Relaxed structures from a DFT study of the etch step (*O)3SiCl + HF(g) + H2O(g) → (*O)3SiF + HCl(g) + H2O(g) (HF replacing Cl, with H2O as the proton's relay) on α-cristobalite SiO2(101) with 4.9 Cl per nm²

They can include metastable forms, forms that only their symmetry keeps from distorting, and reference structures, such as a clean host or a free molecule. Many lattices were held, and may come from another functional. Learned potentials proposed many of the starting structures, and made any amorphous part.

A slab (7 Cl, 1 F, 8 H, 56 O and 32 Si atoms), relaxed in r2SCAN+rVV10 with the first 40 atoms held:
104
Lattice="12.8567 0 0 -2.0524 12.6918 0 0 0 27.5" pbc="T T F"
H 7.08 2.814 6
H 3.353 5.987 6
H -0.375 9.16 6
H 8.755 12.333 6
H 1.73 0.184 6.474
H 10.859 3.357 6.474
H 7.132 6.53 6.474
H 3.405 9.703 6.474
O 5.86 1.102 7.332
O 2.133 4.275 7.332
O 11.262 7.448 7.332
O 7.535 10.621 7.332
Si 6.589 2.542 7.355
Si 2.862 5.715 7.355
Si -0.866 8.888 7.355
Si 8.264 12.061 7.355
Si 2.254 0.295 7.843
O 9.267 0.518 7.773
Si 11.383 3.467 7.843
O 5.539 3.691 7.773
Si 7.656 6.64 7.843
O 1.812 6.864 7.773
Si 3.929 9.813 7.843
O 10.941 10.037 7.773
O 0 2.816 7.898
O 9.129 5.989 7.898
O 5.402 9.162 7.898
O 1.675 12.335 7.898
Si 5.232 0.017 8.345
O 2.383 1.84 8.29
Si 1.505 3.19 8.345
O 11.512 5.013 8.29
Si 10.634 6.363 8.345
O 7.785 8.186 8.29
Si 6.907 9.536 8.345
O 4.058 11.358 8.29
O 7.806 2.577 8.414
O 4.078 5.75 8.414
O 0.351 8.923 8.414
O 9.481 12.096 8.414
Si 9.103 1.718 8.844
Si 5.377 4.892 8.843
Si 1.649 8.065 8.842
Si 10.779 11.238 8.844
O 10.408 2.673 8.868
O 6.681 5.847 8.867
O 2.954 9.02 8.868
O -0.774 12.194 8.867
O 5.266 0.652 9.833
O 1.536 3.817 9.836
O 10.666 6.986 9.837
O 6.948 10.169 9.833
O 8.898 1.11 10.324
O 5.172 4.295 10.327
O 1.445 7.451 10.319
O 10.588 10.631 10.326
Si 4.759 0.381 11.34
Si 1.04 3.558 11.35
O 5.725 8.44 11.347
Si 6.443 9.886 11.338
O 0.305 2.121 11.389
O 9.455 5.282 11.401
Si 10.175 6.725 11.352
O 1.969 11.637 11.353
O 11.038 0.605 11.794
Si 9.56 1.258 11.792
O 3.716 1.531 11.78
O 7.314 3.789 11.788
Si 5.838 4.444 11.793
O 0.001 4.714 11.783
O 3.59 6.953 11.785
Si 2.116 7.616 11.78
O 9.128 7.876 11.782
O -0.141 10.13 11.826
Si -1.615 10.791 11.796
O 5.384 11.023 11.772
O 9.704 2.811 12.21
O 5.982 5.995 12.223
O 2.269 9.174 12.168
O -1.468 12.348 12.2
Si 12.521 0.973 12.32
Si 8.798 4.138 12.326
Si 5.073 7.322 12.308
Si 1.356 10.493 12.31
O 6.004 0.429 12.366
O 2.293 3.623 12.368
O 11.428 6.803 12.369
O 7.682 9.953 12.372
O 8.612 0.478 12.835
Si 3.569 2.751 12.833
O 4.894 3.668 12.841
Si -0.149 5.935 12.834
O 1.171 6.86 12.841
Si 8.97 9.095 12.834
O 10.282 10.03 12.841
Si 5.237 12.255 12.804
Cl 12.445 1.586 14.242
Cl 5.001 8.007 14.208
Cl 1.368 11.113 14.232
Cl 8.716 4.741 14.251
F 5.012 11.708 14.258
Cl 3.288 2.072 14.707
Cl -0.426 5.257 14.709
Cl 8.707 8.409 14.708
